Relaxed structures: Pnma LaGaO3(001) on I-42d CuGaSe2(110)

2 cells of LaGaO3(001) on 2 of CuGaSe2(110), with [010] along [1-10]; the film is strained by +1.8% and +0.5% in the plane and −0.8% along its normal. The learned potential PET-MAD placed the film on the substrate, for up to three pairs of terminations. DFT then relaxed up to 6 Å on each side of the interface, with the rest of the substrate held and the rest of the film rigid, and the same atoms of each slab alone.

The interface (24 Cu, 52 Ga, 28 La, 84 O and 48 Se atoms), relaxed in r2SCAN+rVV10:
236
Lattice="4.6083 6.4309 0 -8.9742 6.4309 0 0 0 56" pbc="T T F"
Se -3.401 2.473 6.931
Se -5.584 8.904 6.931
Se -7.938 5.701 7.273
Se -1.146 5.7 7.273
Cu -1.494 3.41 7.877
Ga -5.898 6.819 7.852
Ga 0.893 6.819 7.852
Cu -3.676 9.841 7.877
Cu -6.474 9.459 9.073
Cu 0.317 9.459 9.073
Se 0.098 2.423 9.286
Se -4.485 5.522 9.281
Se 2.306 5.522 9.281
Ga -2.25 6.434 9.271
Ga 4.541 6.435 9.271
Se -2.085 8.853 9.286
Ga -1.067 3.226 11.241
Cu -5.586 6.423 11.226
Cu 1.205 6.423 11.226
Se -5.537 8.832 11.217
Se 1.254 8.832 11.217
Ga -3.25 9.657 11.241
Se -7.863 5.647 11.261
Se -1.071 5.647 11.261
Cu 0 0 13.22
Se 0.021 2.399 13.235
Ga -4.487 3.215 13.22
Ga 2.304 3.215 13.22
Se -4.448 5.639 13.205
Se 2.343 5.639 13.205
Cu -2.183 6.431 13.22
Se -2.161 8.83 13.235
Se -3.356 2.424 15.213
Cu -1.091 3.215 15.198
Se -1.07 5.615 15.182
Ga -5.579 6.431 15.198
Ga 1.213 6.431 15.198
Se -5.539 8.855 15.213
Cu -3.274 9.646 15.198
Se -3.253 12.045 15.182
Ga 0 0 17.176
Se 0.039 2.424 17.16
Cu -4.487 3.215 17.176
Cu 2.304 3.215 17.176
Se -4.466 5.615 17.191
Se 2.326 5.615 17.191
Ga -2.183 6.431 17.176
Se -2.144 8.855 17.16
Se -5.557 8.83 19.138
Se 1.234 8.83 19.138
Ga -1.091 3.215 19.154
Se -7.843 5.639 19.169
Se -1.052 5.639 19.169
Cu -5.579 6.431 19.154
Cu 1.213 6.431 19.154
Ga -3.274 9.646 19.154
Cu 0 0 21.131
Se 0.021 2.399 21.147
Ga -4.487 3.215 21.131
Ga 2.304 3.215 21.131
Se -4.448 5.639 21.116
Se 2.343 5.639 21.116
Cu -2.183 6.431 21.131
Se -2.161 8.83 21.147
Se -3.356 2.424 23.125
Cu -1.091 3.215 23.109
Se -1.07 5.615 23.094
Ga -5.579 6.431 23.109
Ga 1.213 6.431 23.109
Se -5.539 8.855 23.125
Cu -3.274 9.646 23.109
Se -3.253 12.045 23.094
Se -2.131 8.845 25.046
Se 0.049 2.42 25.059
Cu -4.488 3.219 25.08
Cu 2.302 3.222 25.08
Se -4.475 5.606 25.106
Se 2.319 5.61 25.102
Ga -2.19 6.417 25.092
Ga -4.37 12.853 25.094
Ga -1.095 3.216 27.033
Se -5.533 8.779 27.002
Se 1.25 8.779 27.009
Ga -3.265 9.647 27.02
Se -1.081 5.638 27.106
Cu -5.592 6.378 27.083
Cu 1.201 6.371 27.081
Se -3.262 12.069 27.105
Ga -4.398 3.299 28.939
Ga -6.623 9.662 28.936
Se 0.028 2.391 29.023
Se -2.125 8.842 29
Se 2.259 5.623 29.068
Se -4.537 5.672 29.1
Cu -2.263 6.407 29.11
Cu 4.526 6.388 29.121
O -3.595 2.661 30.532
O -5.886 8.947 30.53
O -1.244 5.599 30.718
O -7.919 5.755 30.718
La 0.717 6.716 31.565
La -3.666 9.934 31.573
La -1.39 3.427 31.695
La -5.951 6.638 31.698
O -1.247 8.169 31.831
Ga 2.075 3.366 31.913
O 3.342 4.861 31.923
Ga -2.426 6.545 31.867
Ga 4.37 6.547 31.864
Ga -0.112 9.793 31.916
O 0.812 1.83 32.084
O -3.601 4.965 32.158
O 0.766 4.509 32.7
O 2.863 7.421 32.677
O -3.744 7.687 32.676
O -1.608 10.678 32.703
O 0.729 8.98 33.4
O -5.94 9.168 33.412
O -1.431 6.044 33.454
O -3.752 12.297 33.461
O -1.331 3.356 34.148
O -5.805 6.553 34.187
La 3.119 5.037 34.419
Ga -4.667 8.145 34.442
Ga 2.144 8.169 34.436
La -1.396 8.258 34.421
La 1.042 1.648 34.545
Ga -0.177 4.955 34.456
Ga -2.35 11.407 34.459
La -3.432 4.861 34.559
O 1.054 6.511 34.737
O -3.463 9.743 34.689
O -1.069 1.011 35.633
O 0.968 3.853 35.632
O -5.563 4.213 35.635
O -3.503 7.077 35.628
O -3.259 2.643 36.028
O -5.751 8.625 36.044
O -1.269 5.399 36.053
O -7.745 5.84 36.057
O 3.289 4.903 36.807
O -1.198 8.119 36.807
La -1.192 3.25 37.146
La -5.679 6.465 37.146
Ga 2.095 3.328 37.188
Ga -2.393 6.543 37.188
Ga 4.399 6.544 37.186
La 0.895 6.626 37.232
La -3.592 9.841 37.232
Ga -0.088 9.759 37.186
O 0.902 1.753 37.567
O -3.585 4.968 37.567
O 1.035 4.467 38.407
O 3.001 7.179 38.42
O -3.452 7.682 38.407
O -1.486 10.394 38.42
O -1.209 6.074 38.7
O 0.758 8.785 38.685
O -5.696 9.29 38.7
O -3.729 12.001 38.685
O -1.342 3.36 39.54
O -5.829 6.576 39.54
Ga -0.149 4.936 39.92
La 3.139 5.017 39.877
Ga -4.636 8.151 39.92
La -1.348 8.232 39.877
Ga 2.155 8.152 39.92
Ga -2.332 11.367 39.92
La 1.052 1.643 39.963
La -3.435 4.859 39.963
O 1.046 6.512 40.3
O -3.441 9.727 40.3
O 0.913 3.799 41.139
O -3.574 7.015 41.139
O -1.053 1.087 41.151
O -5.541 4.302 41.151
O -3.297 2.695 41.42
O -1.331 5.406 41.433
O -7.784 5.91 41.42
O -5.819 8.622 41.433
O 3.289 4.903 42.272
O -1.198 8.119 42.272
La -1.192 3.25 42.611
La -5.679 6.465 42.611
Ga 2.095 3.328 42.652
Ga -2.393 6.543 42.652
Ga 4.399 6.544 42.651
La 0.895 6.626 42.697
La -3.592 9.841 42.697
Ga -0.088 9.759 42.651
O 0.902 1.753 43.032
O -3.585 4.968 43.032
O 1.035 4.467 43.872
O 3.001 7.179 43.885
O -3.452 7.682 43.872
O -1.486 10.394 43.885
O -1.193 6.077 44.17
O 0.752 8.769 44.161
O -5.68 9.293 44.17
O -3.735 11.985 44.161
O -1.4 3.402 45.057
O -5.887 6.618 45.057
La 1.085 1.622 45.421
La -3.402 4.837 45.421
Ga -0.137 4.95 45.396
La 3.178 4.991 45.402
Ga 2.15 8.139 45.397
Ga -4.624 8.165 45.396
La -1.309 8.207 45.402
Ga -2.337 11.354 45.397
O 1.121 6.463 45.787
O -3.366 9.678 45.787
O -0.993 1.053 46.471
O 0.96 3.771 46.465
O -5.48 4.269 46.471
O -3.527 6.987 46.465
O -3.376 2.563 46.974
O -1.24 5.542 46.973
O -7.864 5.778 46.974
O -5.727 8.757 46.973
O 3.341 4.871 47.974
O -1.146 8.086 47.974
Ga -0.309 0.273 48.062
Ga 1.917 3.38 48.059
Ga -4.796 3.488 48.062
Ga -2.57 6.595 48.059
La -1.249 3.297 48.16
La -5.736 6.512 48.16
La 0.987 6.56 48.191
La -3.5 9.776 48.191
O -3.335 4.791 48.413
O -7.822 8.007 48.413
O 0.68 4.4 49.065
O 2.932 7.54 49.068
O -3.807 7.616 49.065
O -1.555 10.755 49.068

The strained slab of Pnma LaGaO3(001) alone (28 Ga, 28 La and 84 O atoms), relaxed in r2SCAN+rVV10:
140
Lattice="4.6083 6.4309 0 -8.9742 6.4309 0 0 0 32" pbc="T T F"
O -3.231 2.321 6.867
O -7.718 5.536 6.867
O -0.974 5.476 6.868
O -5.461 8.691 6.868
O 3.065 5.062 7.554
O -1.422 8.277 7.554
La -1.282 3.31 7.736
La -5.769 6.526 7.736
La 0.967 6.565 7.765
La -3.519 9.78 7.764
Ga 2.277 3.268 7.871
Ga 4.511 6.383 7.869
Ga -2.21 6.483 7.87
Ga 0.024 9.598 7.869
O 0.882 1.757 7.954
O -3.605 4.973 7.954
O 0.928 4.3 8.916
O 3.1 7.328 8.922
O -3.559 7.516 8.916
O -1.387 10.544 8.921
O -1.274 6.071 9.475
O 0.714 8.841 9.471
O -5.761 9.287 9.475
O -3.774 12.055 9.472
O -1.403 3.397 10.163
O -5.89 6.612 10.163
La 1.02 1.657 10.504
La -3.468 4.873 10.504
Ga -0.151 4.909 10.532
La 3.118 5.022 10.51
Ga -4.638 8.125 10.532
La -1.369 8.238 10.51
Ga 2.174 8.155 10.53
Ga -2.313 11.37 10.53
O 1.116 6.457 10.824
O -3.371 9.673 10.824
O -1.019 1.059 11.722
O 0.937 3.777 11.716
O -5.506 4.274 11.722
O -3.55 6.993 11.715
O -3.264 2.625 12.087
O -1.262 5.404 12.096
O -7.751 5.84 12.087
O -5.749 8.62 12.096
O 3.291 4.896 12.878
O -1.196 8.111 12.878
La -1.19 3.242 13.217
La -5.677 6.458 13.217
Ga 2.097 3.32 13.258
Ga -2.39 6.536 13.258
Ga 4.401 6.536 13.257
La 0.897 6.618 13.303
La -3.59 9.833 13.303
Ga -0.086 9.752 13.257
O 0.904 1.745 13.638
O -3.583 4.96 13.638
O 1.037 4.459 14.478
O 3.003 7.171 14.491
O -3.45 7.674 14.478
O -1.484 10.387 14.491
O -1.207 6.066 14.771
O 0.76 8.778 14.755
O -5.694 9.282 14.771
O -3.727 11.993 14.755
O -1.34 3.352 15.611
O -5.827 6.568 15.611
La 3.141 5.009 15.948
La -1.346 8.225 15.948
La 1.054 1.636 16.033
La -3.433 4.851 16.033
Ga -0.147 4.928 15.991
Ga -4.634 8.143 15.991
Ga 2.157 8.144 15.991
Ga -2.33 11.359 15.991
O 1.048 6.504 16.371
O -3.439 9.72 16.371
O -1.051 1.079 17.221
O 0.915 3.792 17.21
O -5.538 4.294 17.221
O -3.572 7.007 17.21
O -3.295 2.687 17.491
O -1.329 5.398 17.503
O -7.782 5.902 17.491
O -5.816 8.614 17.503
O 3.291 4.896 18.343
O -1.196 8.111 18.343
La -1.19 3.242 18.681
Ga 2.097 3.32 18.723
La -5.677 6.458 18.681
Ga -2.39 6.536 18.723
Ga 4.401 6.536 18.722
Ga -0.086 9.752 18.722
La 0.897 6.618 18.767
La -3.59 9.833 18.767
O 0.904 1.745 19.102
O -3.583 4.96 19.102
O 1.037 4.459 19.943
O -3.45 7.674 19.943
O 3.003 7.171 19.956
O -1.484 10.387 19.956
O -1.191 6.069 20.241
O 0.754 8.762 20.231
O -5.678 9.285 20.241
O -3.733 11.977 20.231
O -1.398 3.394 21.128
O -5.885 6.61 21.128
La 1.087 1.614 21.492
La -3.4 4.829 21.492
Ga -0.135 4.942 21.467
La 3.18 4.984 21.473
Ga 2.152 8.131 21.468
Ga -4.622 8.157 21.467
La -1.307 8.199 21.473
Ga -2.335 11.347 21.468
O 1.123 6.455 21.858
O -3.364 9.671 21.858
O -0.99 1.045 22.541
O 0.962 3.764 22.535
O -5.478 4.261 22.541
O -3.525 6.979 22.535
O -3.374 2.555 23.045
O -1.238 5.534 23.044
O -7.861 5.77 23.045
O -5.725 8.749 23.044
O 3.343 4.863 24.044
O -1.144 8.078 24.044
Ga -0.307 0.265 24.133
Ga 1.919 3.372 24.13
Ga -4.794 3.48 24.133
Ga -2.568 6.587 24.13
La -1.247 3.289 24.231
La -5.734 6.504 24.231
La 0.989 6.552 24.262
La -3.498 9.768 24.262
O -3.333 4.783 24.483
O -7.82 7.999 24.483
O 0.682 4.392 25.136
O 2.934 7.532 25.139
O -3.805 7.608 25.136
O -1.553 10.748 25.139

The interface (24 Cu, 52 Ga, 28 La, 84 O and 48 Se atoms), relaxed in r2SCAN+rVV10:
236
Lattice="4.6083 6.4309 0 -8.9742 6.4309 0 0 0 56" pbc="T T F"
Se -3.401 2.473 6.716
Se -5.584 8.904 6.716
Se -7.938 5.701 7.058
Se -1.146 5.7 7.058
Ga -5.898 6.819 7.636
Ga 0.893 6.819 7.636
Cu -1.494 3.41 7.661
Cu -3.676 9.841 7.661
Cu -6.474 9.459 8.857
Cu 0.317 9.459 8.857
Se 0.098 2.423 9.07
Se -4.485 5.522 9.066
Se 2.306 5.522 9.066
Ga -2.25 6.434 9.055
Ga 4.541 6.435 9.055
Se -2.085 8.853 9.07
Ga -1.067 3.226 11.026
Se -7.863 5.647 11.045
Se -1.071 5.647 11.045
Cu -5.586 6.423 11.011
Cu 1.205 6.423 11.011
Se -5.537 8.832 11.001
Se 1.254 8.832 11.001
Ga -3.25 9.657 11.026
Cu 0 0 13.004
Se 0.021 2.399 13.02
Ga -4.487 3.215 13.004
Ga 2.304 3.215 13.004
Se -4.448 5.639 12.989
Se 2.343 5.639 12.989
Cu -2.183 6.431 13.004
Se -2.161 8.83 13.02
Se -3.356 2.424 14.998
Cu -1.091 3.215 14.982
Se -1.07 5.615 14.967
Ga -5.579 6.431 14.982
Ga 1.213 6.431 14.982
Se -5.539 8.855 14.998
Cu -3.274 9.646 14.982
Se -3.253 12.045 14.967
Se 0.039 2.424 16.945
Se -2.144 8.855 16.945
Ga 0 0 16.96
Cu -4.487 3.215 16.96
Cu 2.304 3.215 16.96
Se -4.466 5.615 16.975
Se 2.326 5.615 16.975
Ga -2.183 6.431 16.96
Ga -1.091 3.215 18.938
Cu -5.579 6.431 18.938
Cu 1.213 6.431 18.938
Se -5.557 8.83 18.923
Se 1.234 8.83 18.923
Ga -3.274 9.646 18.938
Se -7.843 5.639 18.953
Se -1.052 5.639 18.953
Cu 0 0 20.916
Se 0.021 2.399 20.931
Ga -4.487 3.215 20.916
Ga 2.304 3.215 20.916
Se -4.448 5.639 20.901
Se 2.343 5.639 20.901
Cu -2.183 6.431 20.916
Se -2.161 8.83 20.931
Se -3.356 2.424 22.909
Cu -1.091 3.215 22.894
Se -1.07 5.615 22.878
Ga -5.579 6.431 22.894
Ga 1.213 6.431 22.894
Se -5.539 8.855 22.909
Cu -3.274 9.646 22.894
Se -3.253 12.045 22.878
Se 0.129 2.385 24.782
Cu -4.611 3.31 24.764
Se 2.386 5.506 24.818
Ga -2.197 6.455 24.846
Se -4.494 5.685 24.926
Se -2.221 8.869 24.882
Ga -4.343 12.826 24.894
Cu -6.544 9.509 25.072
Se 1.208 8.803 26.607
Ga -1.146 3.163 26.652
Cu 1.269 6.434 26.672
Se -0.98 5.586 26.78
Se -7.77 5.631 26.871
Ga -3.321 9.646 26.928
Cu -5.517 6.511 26.974
Se -5.625 8.916 27.239
Cu -2.512 6.477 28.319
Se -0.126 2.3 28.654
Ga 0.299 9.486 28.702
Se -4.49 5.411 28.849
Se 2.377 6.084 28.758
Se -2.025 8.745 28.792
Ga 1.664 3.868 28.901
Cu -4.241 12.573 28.975
O 1.087 8.835 30.32
O -3.178 11.887 30.51
O 1.05 4.176 30.763
O -3.741 7.525 31.002
La -1.097 3.243 31.549
La -5.725 6.468 31.494
La 1.107 6.534 31.629
O -7.712 8.006 31.627
La -3.329 9.684 31.626
Ga -4.387 3.247 31.738
O -3.091 4.741 31.75
Ga -4.288 12.792 31.711
Ga -2.407 6.521 31.843
Ga 2.203 3.23 31.938
O -1.051 7.909 31.92
O -5.446 11.071 31.976
O -1.275 1 32.516
O -5.707 4.242 32.633
O -0.788 5.342 32.743
O -5.478 8.522 32.927
O -3.457 2.493 33.19
O -7.95 5.813 33.286
O 1.325 3.66 33.514
O -3.086 6.846 33.574
O 1.361 6.329 34.115
O -3.166 9.552 34.111
La -3.253 4.683 34.435
Ga 0.111 4.789 34.429
La -7.685 7.921 34.445
La -1.048 8.016 34.426
Ga 2.347 7.978 34.42
Ga -2.143 11.202 34.426
Ga -4.369 7.97 34.453
La -5.508 11.225 34.451
O -1.14 3.155 34.649
O -5.582 6.346 34.734
O -1.029 5.873 35.605
O -5.508 9.091 35.643
O 3.428 6.989 35.75
O -1.064 10.184 35.742
O 1.097 8.52 35.814
O -3.387 11.72 35.84
O 1.156 4.283 36.071
O -3.314 7.509 36.085
O -3.324 4.782 36.796
O -7.811 7.998 36.796
La 1.157 6.436 37.135
La -3.33 9.651 37.135
La -0.93 3.06 37.221
La -5.417 6.276 37.221
Ga -2.13 6.358 37.177
Ga -6.617 9.573 37.177
Ga 0.174 9.573 37.175
Ga -4.313 12.788 37.175
O -0.937 7.933 37.556
O -5.424 11.149 37.556
O -3.037 2.507 38.409
O -1.07 5.219 38.397
O -7.524 5.722 38.409
O -5.557 8.435 38.397
O -0.793 0.9 38.674
O 1.174 3.612 38.689
O -5.28 4.116 38.674
O -3.313 6.827 38.689
O 1.307 6.326 39.529
O -3.18 9.541 39.529
La -3.175 4.669 39.866
Ga 0.113 4.75 39.909
La -7.662 7.884 39.866
Ga -4.374 7.965 39.909
Ga 2.418 7.965 39.909
Ga -2.069 11.181 39.909
La 3.4 4.827 39.952
La -1.087 8.043 39.952
O -1.081 3.174 40.289
O -5.568 6.389 40.289
O -0.949 5.886 41.128
O 1.018 8.599 41.14
O -5.436 9.102 41.128
O -3.469 11.815 41.14
O 1.296 4.28 41.422
O 3.261 6.991 41.409
O -3.191 7.495 41.422
O -1.226 10.207 41.409
O -3.324 4.782 42.261
O -7.811 7.998 42.261
Ga -2.13 6.358 42.641
La 1.157 6.436 42.6
Ga -6.617 9.573 42.641
Ga 0.174 9.573 42.64
La -3.33 9.651 42.6
Ga -4.313 12.788 42.64
La -0.93 3.06 42.686
La -5.417 6.276 42.686
O -0.937 7.933 43.021
O -5.424 11.149 43.021
O -3.037 2.507 43.874
O -1.07 5.219 43.861
O -7.524 5.722 43.874
O -5.557 8.435 43.861
O -0.798 0.954 44.058
O -5.285 4.169 44.058
O 1.205 3.574 44.249
O -3.282 6.79 44.249
O 1.33 6.218 45.009
O -3.158 9.434 45.009
Ga 0.078 4.774 45.325
Ga -4.41 7.99 45.325
La -0.97 8.031 45.399
Ga 2.458 7.957 45.364
La -5.457 11.247 45.399
Ga -2.029 11.173 45.364
La -3.249 4.631 45.465
La -7.736 7.846 45.465
O -1.015 3.221 45.807
O -5.503 6.437 45.807
O -1.016 5.889 46.551
O 3.465 6.888 46.577
O 1.165 8.481 46.611
O -5.503 9.105 46.551
O -1.022 10.103 46.577
O -3.322 11.697 46.611
O 1.262 4.242 47.464
O -3.225 7.458 47.464
O -3.246 4.513 47.979
O -7.733 7.729 47.979
Ga -0.263 0.239 48.221
La -1.028 3.429 48.238
Ga -4.75 3.454 48.221
La -5.516 6.644 48.238
Ga -1.804 6.561 48.202
La 1.245 6.636 48.224
Ga -6.291 9.776 48.202
La -3.243 9.851 48.224
O -0.677 8.138 48.569
O -5.164 11.353 48.569
O -1.506 1.311 49.157
O -5.994 4.527 49.157
O -0.775 5.5 49.26
O -5.262 8.715 49.26

The strained slab of Pnma LaGaO3(001) alone (28 Ga, 28 La and 84 O atoms), relaxed in r2SCAN+rVV10:
140
Lattice="4.6083 6.4309 0 -8.9742 6.4309 0 0 0 32" pbc="T T F"
O 1.019 4.065 6.704
O -3.468 7.28 6.704
O 1.732 8.286 6.764
O -2.755 11.502 6.764
O 1.01 1.415 7.433
O -3.476 4.63 7.433
La -0.99 2.958 7.665
La -5.477 6.174 7.665
La 1.301 6.177 7.703
Ga 0.467 9.327 7.714
La -3.186 9.393 7.703
Ga -4.02 12.543 7.713
Ga 2.11 3.046 7.755
Ga -2.377 6.261 7.755
O 3.497 4.923 7.898
O -0.99 8.139 7.898
O -0.979 5.309 8.537
O -5.466 8.524 8.537
O -1.017 1.004 9.128
O -5.504 4.219 9.128
O -3.341 2.581 9.376
O 1.286 3.621 9.406
O -7.828 5.796 9.376
O -3.201 6.836 9.406
O 1.269 6.269 10.132
O -3.218 9.485 10.132
La -0.99 8.06 10.439
La -5.477 11.275 10.439
La -3.297 4.684 10.493
La -7.784 7.899 10.493
Ga 2.39 7.965 10.506
Ga -2.097 11.181 10.506
Ga 0.142 4.732 10.56
Ga -4.345 7.947 10.56
O -1.1 3.256 10.83
O -5.587 6.471 10.83
O -1.006 5.919 11.631
O -5.493 9.134 11.631
O 3.368 6.979 11.911
O 1.08 8.495 11.874
O -1.119 10.195 11.911
O -3.407 11.711 11.874
O 1.223 4.268 12.107
O -3.264 7.484 12.107
O -3.314 4.773 12.865
O -7.802 7.988 12.865
Ga -2.12 6.348 13.245
La 1.167 6.426 13.203
Ga -6.607 9.564 13.245
La -3.32 9.642 13.203
Ga 0.184 9.563 13.244
Ga -4.303 12.779 13.244
La -0.92 3.051 13.29
La -5.407 6.266 13.29
O -0.927 7.923 13.624
O -5.414 11.139 13.624
O -3.027 2.497 14.478
O -1.06 5.21 14.465
O -7.514 5.713 14.478
O -5.547 8.425 14.465
O -0.783 0.891 14.742
O -5.27 4.106 14.742
O 1.184 3.602 14.757
O -3.303 6.817 14.757
O 1.317 6.316 15.597
O -3.17 9.532 15.597
La -3.165 4.659 15.934
La -7.652 7.875 15.934
Ga 0.123 4.74 15.977
La 3.41 4.817 16.02
Ga -4.364 7.956 15.977
La -1.077 8.033 16.02
Ga 2.428 7.956 15.978
Ga -2.059 11.171 15.978
O -1.071 3.164 16.358
O -5.558 6.38 16.358
O -0.939 5.877 17.197
O 1.028 8.59 17.208
O -5.426 9.092 17.197
O -3.459 11.805 17.208
O 1.306 4.27 17.49
O 3.271 6.981 17.477
O -3.181 7.486 17.49
O -1.216 10.197 17.477
O -3.314 4.773 18.329
O -7.802 7.988 18.329
Ga -2.12 6.348 18.71
La 1.167 6.426 18.668
Ga -6.607 9.564 18.71
La -3.32 9.642 18.668
Ga 0.184 9.563 18.708
Ga -4.303 12.779 18.708
La -0.92 3.051 18.754
La -5.407 6.266 18.754
O -0.927 7.923 19.089
O -5.414 11.139 19.089
O -3.027 2.497 19.942
O -1.06 5.21 19.93
O -7.514 5.713 19.942
O -5.547 8.425 19.93
O -0.789 0.944 20.126
O -5.276 4.16 20.126
O 1.215 3.565 20.317
O -3.272 6.78 20.317
O 1.339 6.208 21.078
O -3.148 9.424 21.078
Ga 0.087 4.765 21.393
Ga 2.468 7.948 21.433
Ga -4.4 7.98 21.393
Ga -2.019 11.163 21.433
La -3.239 4.622 21.533
La -7.726 7.837 21.533
La -0.96 8.021 21.468
La -5.447 11.237 21.468
O -1.006 3.212 21.876
O -5.493 6.427 21.876
O -1.006 5.88 22.619
O 3.475 6.878 22.645
O -5.493 9.095 22.619
O -1.012 10.093 22.645
O 1.175 8.471 22.68
O -3.312 11.687 22.68
O 1.272 4.233 23.532
O -3.215 7.448 23.532
O -3.236 4.504 24.047
O -7.723 7.719 24.047
Ga -0.253 0.229 24.29
Ga -4.741 3.445 24.29
La -1.019 3.419 24.307
La -5.506 6.635 24.307
Ga -1.794 6.551 24.271
La 1.254 6.626 24.292
Ga -6.282 9.766 24.271
La -3.233 9.842 24.292
O -0.668 8.128 24.637
O -5.155 11.343 24.637
O -1.497 1.302 25.225
O -5.984 4.517 25.225
O -0.765 5.49 25.328
O -5.252 8.706 25.328
